Relaxed structures: LaOAt

Sheets with different numbers of (001) layers were taken from layered LaOAt, stacked as in the bulk. Indices refer to the conventional cell of the ordered crystal (P4/nmm). Each sheet stands free in vacuum, and its atoms and in-plane lattice relaxed.

LaOAt (P4/nmm), relaxed in rev-vdW-DF2 (VASP):
{"group": "P4/nmm", "origin": 2, "cell": {"a": 4.179, "c": 9.493}, "sites": [["At", "2c", 0.25, 0.25, 0.3334], ["La", "2c", 0.25, 0.25, 0.8765], ["O", "2a", 0.25, 0.75, 0]]}

LaOAt (P4/nmm), relaxed in r2SCAN+D3(BJ) (VASP):
{"group": "P4/nmm", "origin": 2, "cell": {"a": 4.179, "c": 9.541}, "sites": [["At", "2c", 0.25, 0.25, 0.332], ["La", "2c", 0.25, 0.25, 0.8775], ["O", "2a", 0.25, 0.75, 0]]}

A sheet of LaOAt (P4/nmm), 1 layer, relaxed in HSE06+D3 (VASP):
6
Lattice="4.1556 0 0 0 4.1556 0 0 0 19.3292" pbc="T T F"
At 2.078 0 6.465
La 0 2.078 8.493
O 0 0 9.665
O 2.078 2.078 9.665
La 2.078 0 10.836
At 0 2.078 12.864

A sheet of LaOAt (P4/nmm), 1 layer, relaxed in rev-vdW-DF2 (VASP):
6
Lattice="4.1699 0 0 0 4.1699 0 0 0 19.3292" pbc="T T F"
At 2.085 0 6.48
La 0 2.085 8.487
O 0 0 9.665
O 2.085 2.085 9.665
La 2.085 0 10.842
At 0 2.085 12.849

A sheet of LaOAt (P4/nmm), 1 layer, relaxed in r2SCAN+D3(BJ) (VASP):
6
Lattice="4.1733 0 0 0 4.1733 0 0 0 19.3292" pbc="T T F"
At 2.087 0 6.471
La 0 2.087 8.491
O 0 0 9.665
O 2.087 2.087 9.665
La 2.087 0 10.839
At 0 2.087 12.859

A sheet of LaOAt (P4/nmm), 2 layers, relaxed in HSE06+D3 (VASP):
12
Lattice="4.1579 0 0 0 4.1579 0 0 0 28.8211" pbc="T T F"
At 2.079 0 6.327
La 0 2.079 8.354
O 0 0 9.525
O 2.079 2.079 9.525
La 2.079 0 10.695
At 0 2.079 12.708
At 2.079 0 16.113
La 0 2.079 18.126
O 0 0 19.296
O 2.079 2.079 19.296
La 2.079 0 20.467
At 0 2.079 22.494

A sheet of LaOAt (P4/nmm), 2 layers, relaxed in rev-vdW-DF2 (VASP):
12
Lattice="4.1745 0 0 0 4.1745 0 0 0 28.8211" pbc="T T F"
At 2.087 0 6.482
La 0 2.087 8.486
O 0 0 9.661
O 2.087 2.087 9.661
La 2.087 0 10.836
At 0 2.087 12.829
At 2.087 0 15.992
La 0 2.087 17.985
O 0 0 19.16
O 2.087 2.087 19.16
La 2.087 0 20.335
At 0 2.087 22.34

A sheet of LaOAt (P4/nmm), 2 layers, relaxed in r2SCAN+D3(BJ) (VASP):
12
Lattice="4.1748 0 0 0 4.1748 0 0 0 28.8211" pbc="T T F"
At 2.087 0 6.431
La 0 2.087 8.448
O 0 0 9.621
O 2.087 2.087 9.621
La 2.087 0 10.794
At 0 2.087 12.798
At 2.087 0 16.024
La 0 2.087 18.027
O 0 0 19.2
O 2.087 2.087 19.2
La 2.087 0 20.373
At 0 2.087 22.39
